Relaxed crystal structures

PdSn2 (Pnnm), relaxed in r2SCAN:
{"group": "Pnnm", "cell": {"a": 6.422, "b": 6.518, "c": 3.25}, "sites": [["Pd", "2a", 0, 0, 0], ["Sn", "4g", 0.1886, 0.3723, 0]]}

NiSn2 (Pnnm), relaxed in r2SCAN:
{"group": "Pnnm", "cell": {"a": 5.787, "b": 6.254, "c": 3.47}, "sites": [["Ni", "2a", 0, 0, 0], ["Sn", "4g", 0.2223, 0.3495, 0]]}
